Relaxed structures: Pnnm CaBr2(010) on Fm-3m CsH(100)

2 cells of CaBr2(010) on 3 of CsH(100), with [001] along [011]; the film is strained by +3.0% and +1.6% in the plane and −2.6% along its normal. The learned potential PET-MAD placed the film on the substrate, for up to three pairs of terminations. DFT then relaxed up to 6 Å on each side of the interface, with the rest of the substrate held and the rest of the film rigid, and the same atoms of each slab alone.

The interface (24 Br, 12 Ca, 18 Cs and 18 H atoms), relaxed in r2SCAN+rVV10:
72
Lattice="4.4652 0 0 0 13.3955 0 0 0 51.84" pbc="T T F"
Cs 2.232 2.231 6.688
Cs 2.232 6.696 6.688
Cs 2.232 11.161 6.688
H 4.46 4.459 6.753
H 4.46 8.924 6.753
H 4.46 13.389 6.753
Cs 0.012 0.009 9.843
H 2.224 2.231 9.829
Cs 0.012 4.474 9.843
H 2.224 6.696 9.829
Cs 0.012 8.939 9.843
H 2.224 11.161 9.829
H 0 0 13.009
Cs 2.233 2.233 13.009
H 0 4.465 13.009
Cs 2.233 6.698 13.009
H 0 8.93 13.009
Cs 2.233 11.163 13.009
Cs 0 0 16.166
H 2.233 2.233 16.166
Cs 0 4.465 16.166
H 2.233 6.698 16.166
Cs 0 8.93 16.166
H 2.233 11.163 16.166
Cs 2.244 6.679 19.244
Cs 2.244 2.169 19.306
H 0.013 13.344 19.322
H 0.011 4.519 19.369
H 0.012 8.758 19.441
Cs 2.245 11.074 19.416
H 2.258 2.178 22.288
H 2.264 10.94 22.394
Cs 0.027 13.302 22.549
Cs 0.021 4.28 22.62
Cs 0.03 8.867 23.193
H 2.286 6.482 24.355
Br 0.054 11.363 25.634
Br 0.057 3.967 25.975
Ca 2.288 5.719 26.501
Ca 2.287 12.457 27.09
Br 0.056 7.454 27.613
Br 0.055 0.687 27.911
Br 2.29 4.047 29.084
Br 2.29 10.578 29.108
Ca 0.058 2.509 30.123
Ca 0.057 8.991 30.11
Br 2.29 0.918 31.285
Br 2.29 7.615 31.285
Br 0.057 4.264 32.312
Br 0.057 10.962 32.312
Ca 2.288 5.74 33.475
Ca 2.288 12.438 33.475
Br 0.055 0.519 34.64
Br 0.055 7.217 34.64
Br 2.288 3.871 35.67
Br 2.288 10.568 35.67
Ca 0.057 2.393 36.834
Ca 0.057 9.091 36.834
Br 2.29 0.918 37.999
Br 2.29 7.615 37.999
Br 0.057 4.264 39.026
Br 0.057 10.962 39.026
Ca 2.29 5.739 40.181
Ca 2.29 12.437 40.181
Br 0.056 0.615 41.206
Br 0.056 7.313 41.206
Br 2.292 4.059 42.515
Br 2.292 10.756 42.515
Ca 0.061 2.334 43.464
Ca 0.061 9.031 43.464
Br 2.296 1.142 44.738
Br 2.296 7.84 44.738

The strained slab of Pnnm CaBr2(010) alone (24 Br and 12 Ca atoms), relaxed in r2SCAN+rVV10:
36
Lattice="4.4652 0 0 0 13.3955 0 0 0 33.6" pbc="T T F"
Br 0.067 11.164 7.146
Br 0.077 4.228 7.283
Ca 2.299 12.213 8.526
Ca 2.309 5.396 8.579
Br 0.068 0.512 9.531
Br 0.073 7.152 9.499
Br 2.299 10.406 10.743
Br 2.299 3.732 10.854
Ca 0.067 8.861 11.826
Ca 0.066 2.161 11.864
Br 2.301 0.69 13.001
Br 2.301 7.387 13.001
Br 0.068 4.036 14.027
Br 0.068 10.734 14.027
Ca 2.299 5.512 15.191
Ca 2.299 12.21 15.191
Br 0.066 0.291 16.356
Br 0.066 6.989 16.356
Br 2.299 3.643 17.386
Br 2.299 10.34 17.386
Ca 0.068 2.165 18.55
Ca 0.068 8.863 18.55
Br 2.301 0.69 19.715
Br 2.301 7.387 19.715
Br 0.068 4.036 20.742
Br 0.068 10.734 20.742
Ca 2.3 5.511 21.897
Ca 2.3 12.209 21.897
Br 0.067 0.387 22.922
Br 0.067 7.085 22.922
Br 2.303 3.83 24.231
Br 2.303 10.528 24.231
Ca 0.072 2.106 25.18
Ca 0.072 8.803 25.18
Br 2.306 0.914 26.454
Br 2.306 7.612 26.454
